Relaxed structures from a DFT study of these cases:
- dichlorobis(cyclopentadienyl)hafnium adsorbed on bare TiN(100)
- the reaction HfCp2Cl2 → Hf(C5H5)2Cl* + Cl* (HfCp2Cl2 = dichlorobis(cyclopentadienyl)hafnium) on bare TiN(100)
- the reaction HfCp2Cl2 → C10H9Cl2Hf* + H* (by C-H scission, with the H going to the surface's N; HfCp2Cl2 = dichlorobis(cyclopentadienyl)hafnium) on bare TiN(100)
- the reaction HfCp2Cl2 → Hf(C5H5)Cl2* + C5H5* (HfCp2Cl2 = dichlorobis(cyclopentadienyl)hafnium) on bare TiN(100)

They can include metastable forms and reference structures, such as a clean host or a free molecule. Learned potentials proposed many of the starting structures, and made any amorphous part.

A slab (C10Cl2H10HfN52Ti52), relaxed in r2SCAN+rVV10 with the first 52 atoms held:
127
Lattice="10.77 0 0 0 10.77 0 0 0 27.5" pbc="T T F"
N 0 0 6
Ti 2.071 0.414 6
N 4.142 0.828 6
Ti 6.214 1.243 6
N 8.285 1.657 6
Ti 10.356 2.071 6
N 1.657 2.485 6
Ti 3.728 2.9 6
N 5.799 3.314 6
Ti 7.87 3.728 6
N 9.942 4.142 6
Ti 1.243 4.557 6
N 3.314 4.971 6
Ti 5.385 5.385 6
N 7.456 5.799 6
Ti 9.527 6.214 6
N 0.828 6.628 6
Ti 2.9 7.042 6
N 4.971 7.456 6
Ti 7.042 7.87 6
N 9.113 8.285 6
Ti 0.414 8.699 6
N 2.485 9.113 6
Ti 4.557 9.527 6
N 6.628 9.942 6
Ti 8.699 10.356 6
Ti 0 0 8.112
N 2.071 0.414 8.112
Ti 4.142 0.828 8.112
N 6.214 1.243 8.112
Ti 8.285 1.657 8.112
N 10.356 2.071 8.112
Ti 1.657 2.485 8.112
N 3.728 2.9 8.112
Ti 5.799 3.314 8.112
N 7.87 3.728 8.112
Ti 9.942 4.142 8.112
N 1.243 4.557 8.112
Ti 3.314 4.971 8.112
N 5.385 5.385 8.112
Ti 7.456 5.799 8.112
N 9.527 6.214 8.112
Ti 0.828 6.628 8.112
N 2.9 7.042 8.112
Ti 4.971 7.456 8.112
N 7.042 7.87 8.112
Ti 9.113 8.285 8.112
N 0.414 8.699 8.112
Ti 2.485 9.113 8.112
N 4.557 9.527 8.112
Ti 6.628 9.942 8.112
N 8.699 10.356 8.112
Ti 2.055 0.41 10.205
N 4.141 0.824 10.23
Ti 6.224 1.22 10.221
N 8.289 1.657 10.236
Ti 10.365 2.041 10.217
N 1.66 2.485 10.233
Ti 3.729 2.906 10.216
N 5.8 3.317 10.235
Ti 7.868 3.749 10.225
N 9.944 4.14 10.229
Ti 1.243 4.553 10.215
N 3.319 4.973 10.234
Ti 5.399 5.418 10.236
N 7.455 5.811 10.245
Ti 9.506 6.229 10.225
N 0.827 6.633 10.238
Ti 2.915 7.044 10.214
Ti 0.403 8.72 10.222
N 2.488 9.112 10.238
Ti 4.574 9.507 10.233
Ti 8.713 10.341 10.235
N 4.974 7.459 10.272
N 9.101 8.284 10.289
N 6.635 9.933 10.254
N 0.002 10.767 10.265
Ti 7.031 7.87 10.413
Ti 4.125 0.838 12.206
Ti 8.308 1.663 12.219
Ti 1.66 2.481 12.231
Ti 5.786 3.304 12.216
Ti 9.973 4.141 12.208
Ti 3.309 4.958 12.226
Ti 0.835 6.619 12.217
Ti 2.473 9.123 12.23
N 2.096 0.424 12.303
N 6.213 1.263 12.35
N 10.36 2.089 12.344
N 7.88 3.709 12.346
Ti 7.465 5.766 12.289
N 2.869 7.033 12.31
Ti 9.164 8.302 12.315
Ti 6.602 9.98 12.29
N 8.712 10.379 12.34
Ti 0.029 0.011 12.427
N 3.73 2.896 12.382
N 1.248 4.556 12.384
N 5.381 5.359 12.369
N 9.552 6.2 12.358
Ti 4.935 7.452 12.388
N 0.424 8.683 12.363
N 4.537 9.547 12.363
N 7.063 7.881 12.665
H 7.954 4.772 14.111
H 6.016 0.174 14.223
H 8.685 10.598 14.667
Cl 0.332 0.042 14.822
Cl 4.559 7.332 14.834
C 7.843 5.51 14.902
H 9.86 6.481 15.004
Hf 7.012 7.896 14.952
C 6.472 10.322 14.985
C 7.867 10.23 15.261
C 8.888 6.325 15.443
H 5.845 4.968 15.69
C 6.781 5.485 15.827
C 5.769 9.794 16.1
H 4.698 9.739 16.2
C 8.009 9.623 16.518
C 8.448 6.776 16.701
C 7.132 6.289 16.924
C 6.713 9.36 17.041
H 8.957 9.455 17
H 9.022 7.371 17.39
H 6.518 6.475 17.791
H 6.489 8.905 17.993

A slab (C10Cl2H10HfN52Ti52, net moment 0.7 μB), relaxed in r2SCAN+rVV10 with the first 52 atoms held:
127
Lattice="10.77 0 0 0 10.77 0 0 0 27.5" pbc="T T F"
N 0 0 6
Ti 2.071 0.414 6
N 4.142 0.828 6
Ti 6.214 1.243 6
N 8.285 1.657 6
Ti 10.356 2.071 6
N 1.657 2.485 6
Ti 3.728 2.9 6
N 5.799 3.314 6
Ti 7.87 3.728 6
N 9.942 4.142 6
Ti 1.243 4.557 6
N 3.314 4.971 6
Ti 5.385 5.385 6
N 7.456 5.799 6
Ti 9.527 6.214 6
N 0.828 6.628 6
Ti 2.9 7.042 6
N 4.971 7.456 6
Ti 7.042 7.87 6
N 9.113 8.285 6
Ti 0.414 8.699 6
N 2.485 9.113 6
Ti 4.557 9.527 6
N 6.628 9.942 6
Ti 8.699 10.356 6
Ti 0 0 8.112
N 2.071 0.414 8.112
Ti 4.142 0.828 8.112
N 6.214 1.243 8.112
Ti 8.285 1.657 8.112
N 10.356 2.071 8.112
Ti 1.657 2.485 8.112
N 3.728 2.9 8.112
Ti 5.799 3.314 8.112
N 7.87 3.728 8.112
Ti 9.942 4.142 8.112
N 1.243 4.557 8.112
Ti 3.314 4.971 8.112
N 5.385 5.385 8.112
Ti 7.456 5.799 8.112
N 9.527 6.214 8.112
Ti 0.828 6.628 8.112
N 2.9 7.042 8.112
Ti 4.971 7.456 8.112
N 7.042 7.87 8.112
Ti 9.113 8.285 8.112
N 0.414 8.699 8.112
Ti 2.485 9.113 8.112
N 4.557 9.527 8.112
Ti 6.628 9.942 8.112
N 8.699 10.356 8.112
Ti 2.072 0.414 10.228
N 4.144 0.829 10.24
Ti 6.214 1.246 10.227
N 8.285 1.657 10.242
Ti 10.355 2.069 10.226
N 1.656 2.486 10.24
Ti 3.727 2.901 10.228
N 5.799 3.316 10.242
Ti 7.868 3.747 10.226
N 9.939 4.146 10.243
Ti 1.238 4.557 10.226
N 3.314 4.972 10.242
Ti 5.398 5.389 10.231
Ti 9.51 6.226 10.239
N 0.825 6.628 10.244
Ti 2.9 7.042 10.225
N 4.975 7.457 10.239
Ti 7.06 7.857 10.245
Ti 0.399 8.695 10.23
N 2.484 9.112 10.242
Ti 4.562 9.527 10.223
N 6.63 9.938 10.239
Ti 8.701 10.337 10.227
N -0.001 10.769 10.242
N 7.456 5.8 10.256
N 9.113 8.283 10.257
Ti 4.144 0.828 12.236
Ti 8.285 1.658 12.231
Ti 1.655 2.485 12.236
Ti 5.799 3.314 12.238
Ti 9.941 4.143 12.238
Ti 3.312 4.971 12.234
Ti 0.827 6.629 12.239
Ti 4.971 7.459 12.231
Ti 2.487 9.113 12.235
Ti 6.629 9.942 12.23
Ti 10.769 10.769 12.238
Ti 7.455 5.798 12.333
Ti 9.112 8.284 12.334
N 2.072 0.415 12.39
N 6.213 1.243 12.392
N 10.355 2.07 12.39
N 3.726 2.9 12.391
N 7.872 3.711 12.35
N 1.243 4.555 12.392
N 5.37 5.382 12.365
N 9.542 6.205 12.36
N 2.9 7.043 12.392
N 7.03 7.878 12.379
N 0.431 8.704 12.356
N 4.557 9.529 12.385
N 8.696 10.37 12.359
Cl 7.464 5.484 14.936
H 5.165 7.415 14.932
Cl 9.33 8.434 14.94
H 6.586 9.704 14.968
C 5.554 7.922 15.803
C 6.296 9.112 15.823
H 10.524 5.745 16.422
Hf 7.858 7.295 16.622
C 5.462 7.426 17.131
C 9.9 6.076 17.237
C 6.682 9.381 17.162
H 4.935 6.537 17.44
H 8.501 4.364 17.523
H 7.246 10.237 17.5
H 10.681 8.123 17.667
C 8.829 5.349 17.816
C 9.976 7.338 17.888
C 6.136 8.35 17.975
C 8.235 6.161 18.805
C 8.946 7.388 18.852
H 6.209 8.285 19.048
H 7.38 5.899 19.409
H 8.73 8.222 19.501

A slab (C10Cl2H10HfN52Ti52), relaxed in r2SCAN+rVV10 with the first 52 atoms held:
127
Lattice="10.77 0 0 0 10.77 0 0 0 27.5" pbc="T T F"
N 0 0 6
Ti 2.071 0.414 6
N 4.142 0.828 6
Ti 6.214 1.243 6
N 8.285 1.657 6
Ti 10.356 2.071 6
N 1.657 2.485 6
Ti 3.728 2.9 6
N 5.799 3.314 6
Ti 7.87 3.728 6
N 9.942 4.142 6
Ti 1.243 4.557 6
N 3.314 4.971 6
Ti 5.385 5.385 6
N 7.456 5.799 6
Ti 9.527 6.214 6
N 0.828 6.628 6
Ti 2.9 7.042 6
N 4.971 7.456 6
Ti 7.042 7.87 6
N 9.113 8.285 6
Ti 0.414 8.699 6
N 2.485 9.113 6
Ti 4.557 9.527 6
N 6.628 9.942 6
Ti 8.699 10.356 6
Ti 0 0 8.112
N 2.071 0.414 8.112
Ti 4.142 0.828 8.112
N 6.214 1.243 8.112
Ti 8.285 1.657 8.112
N 10.356 2.071 8.112
Ti 1.657 2.485 8.112
N 3.728 2.9 8.112
Ti 5.799 3.314 8.112
N 7.87 3.728 8.112
Ti 9.942 4.142 8.112
N 1.243 4.557 8.112
Ti 3.314 4.971 8.112
N 5.385 5.385 8.112
Ti 7.456 5.799 8.112
N 9.527 6.214 8.112
Ti 0.828 6.628 8.112
N 2.9 7.042 8.112
Ti 4.971 7.456 8.112
N 7.042 7.87 8.112
Ti 9.113 8.285 8.112
N 0.414 8.699 8.112
Ti 2.485 9.113 8.112
N 4.557 9.527 8.112
Ti 6.628 9.942 8.112
N 8.699 10.356 8.112
N 10.768 0.001 10.238
Ti 2.066 0.428 10.219
N 4.138 0.833 10.232
Ti 6.209 1.243 10.217
N 8.286 1.66 10.241
Ti 10.365 2.076 10.229
N 1.655 2.49 10.244
Ti 3.711 2.916 10.226
N 5.795 3.318 10.238
Ti 7.873 3.751 10.222
N 9.941 4.146 10.249
Ti 1.24 4.557 10.186
N 3.313 4.972 10.249
Ti 5.389 5.396 10.236
Ti 2.896 7.025 10.226
Ti 0.4 8.688 10.224
N 2.482 9.113 10.234
Ti 4.57 9.519 10.217
Ti 8.696 10.334 10.229
N 7.455 5.802 10.263
Ti 9.514 6.225 10.251
N 0.823 6.626 10.252
N 4.977 7.455 10.264
N 9.112 8.282 10.264
N 6.633 9.934 10.262
Ti 7.053 7.861 10.41
Ti 0.006 0.022 12.23
Ti 4.114 0.837 12.217
Ti 8.296 1.673 12.226
Ti 5.78 3.306 12.226
N 1.235 4.554 12.209
Ti 2.47 9.13 12.213
Ti 1.651 2.513 12.292
N 7.877 3.696 12.341
Ti 9.973 4.139 12.271
Ti 3.282 4.949 12.315
Ti 0.846 6.595 12.287
Ti 4.892 7.441 12.279
N 0.445 8.709 12.344
Ti 6.61 10.021 12.276
N 2.069 0.421 12.392
N 6.206 1.249 12.397
N 10.35 2.067 12.368
N 3.736 2.892 12.353
N 5.358 5.368 12.36
Ti 7.47 5.728 12.35
N 9.536 6.205 12.365
N 2.899 7.058 12.364
Ti 9.182 8.292 12.355
N 4.531 9.546 12.351
N 8.704 10.382 12.358
N 7.031 7.877 12.5
Hf 7.024 7.855 14.625
C 2.575 4.767 14.78
H 3.899 8.314 14.763
H 5.417 10.564 14.788
C 1.933 3.497 14.854
H 3.643 4.936 14.902
Cl 7.324 5.465 14.92
C 1.562 5.76 14.885
Cl 9.353 8.477 14.924
H 2.44 2.544 14.958
C 0.547 3.716 14.986
C 0.318 5.111 15.003
H 1.728 6.826 14.99
H 10.567 2.948 15.123
H 10.133 5.597 15.143
C 4.782 8.484 15.36
C 5.585 9.671 15.373
C 5.27 7.628 16.381
C 6.551 9.522 16.401
H 4.883 6.646 16.612
H 7.32 10.238 16.65
C 6.359 8.265 17.017
H 6.966 7.845 17.806
